Relaxed structures: Fm-3m SrO(100) on C2/c LuNbO4(010)

2 cells of SrO(100) on 1 of LuNbO4(010), with [010] along [001]; the film is strained by +2.4% and −4.8% in the plane and +0.7% along its normal. The learned potential PET-MAD placed the film on the substrate, for up to three pairs of terminations. DFT then relaxed up to 6 Å on each side of the interface, with the rest of the substrate held and the rest of the film rigid, and the same atoms of each slab alone.

The interface (8 Lu, 8 Nb, 46 O and 14 Sr atoms), relaxed in r2SCAN+rVV10:
76
Lattice="5.0189 0 0 0.3461 5.1506 0 0 0 51.84" pbc="T T F"
O 2.729 1.109 6.7
O 5.15 4.057 6.704
Nb 3.762 0.005 7.732
Lu 1.424 2.579 7.7
O 4.988 1.246 8.576
O 2.89 3.906 8.57
O 2.425 1.306 9.372
O 0.434 3.845 9.376
Nb 1.255 0.002 10.152
Lu 3.938 2.576 10.387
O 5.065 0.864 11.266
O 2.81 4.286 11.264
O 2.639 1.707 12.108
O 5.235 3.443 12.108
Lu 3.764 0 13.018
Nb 1.428 2.575 13.216
O 0.281 1.284 14.052
O 2.575 3.867 14.052
O 2.79 1.284 14.734
O 5.084 3.867 14.734
Nb 3.937 2.575 15.57
Lu 1.255 0 15.768
O 0.13 1.707 16.678
O 2.726 3.443 16.678
O 2.553 0.868 17.463
O 0.303 4.283 17.463
Lu 1.428 2.575 18.374
Nb 3.764 0 18.571
O 4.911 1.291 19.407
O 2.963 3.86 19.407
O 2.402 1.291 20.089
O 0.454 3.86 20.089
Nb 1.255 0 20.925
Lu 3.937 2.575 21.122
O 5.062 0.868 22.033
O 2.812 4.283 22.033
O 5.25 3.469 22.796
O 2.645 1.693 22.867
Lu 3.78 0 23.73
Nb 1.419 2.604 23.927
O 0.19 1.373 24.715
O 2.676 3.819 24.731
O 5.225 3.938 25.418
O 2.684 1.298 25.643
Nb 3.963 2.645 26.186
Lu 1.551 5.15 26.625
O 0.136 1.784 27.281
O 3.144 3.833 27.317
O 1.282 4.927 28.918
Sr 1.116 2.375 29.453
Sr 3.818 4.916 29.471
O 3.571 2.25 29.818
O 3.791 4.896 32.132
O 1.1 2.349 32.151
Sr 3.613 2.333 32.158
Sr 1.283 4.922 32.185
Sr 1.106 2.339 34.738
O 3.616 2.339 34.738
O 1.279 4.914 34.738
Sr 3.789 4.914 34.738
O 1.106 2.339 37.33
Sr 3.616 2.339 37.33
Sr 1.279 4.914 37.33
O 3.789 4.914 37.33
Sr 1.106 2.339 39.922
O 3.616 2.339 39.922
O 1.279 4.914 39.922
Sr 3.789 4.914 39.922
O 1.105 2.337 42.512
Sr 3.615 2.339 42.514
Sr 1.279 4.915 42.514
O 3.787 4.912 42.512
O 3.614 2.332 45.003
O 1.278 4.907 45.003
Sr 1.105 2.336 45.081
Sr 3.788 4.912 45.081

The strained slab of Fm-3m SrO(100) alone (14 O and 14 Sr atoms), relaxed in r2SCAN+rVV10:
28
Lattice="5.0189 0 0 0.3461 5.1506 0 0 0 28.8" pbc="T T F"
Sr 1.097 2.347 6.666
O 3.607 2.346 6.728
O 1.27 4.921 6.728
Sr 3.78 4.923 6.666
O 1.097 2.348 9.199
Sr 3.607 2.348 9.226
Sr 1.27 4.923 9.226
O 3.78 4.923 9.199
Sr 1.098 2.349 11.808
O 3.607 2.349 11.808
O 1.271 4.924 11.808
Sr 3.78 4.924 11.808
O 1.098 2.349 14.4
Sr 3.607 2.349 14.4
Sr 1.271 4.924 14.4
O 3.78 4.924 14.4
Sr 1.098 2.349 16.992
O 3.607 2.349 16.992
O 1.271 4.924 16.992
Sr 3.78 4.924 16.992
O 1.096 2.347 19.582
Sr 3.607 2.349 19.584
Sr 1.27 4.924 19.584
O 3.779 4.922 19.582
O 3.606 2.342 22.073
O 1.269 4.917 22.073
Sr 1.097 2.346 22.151
Sr 3.78 4.922 22.151
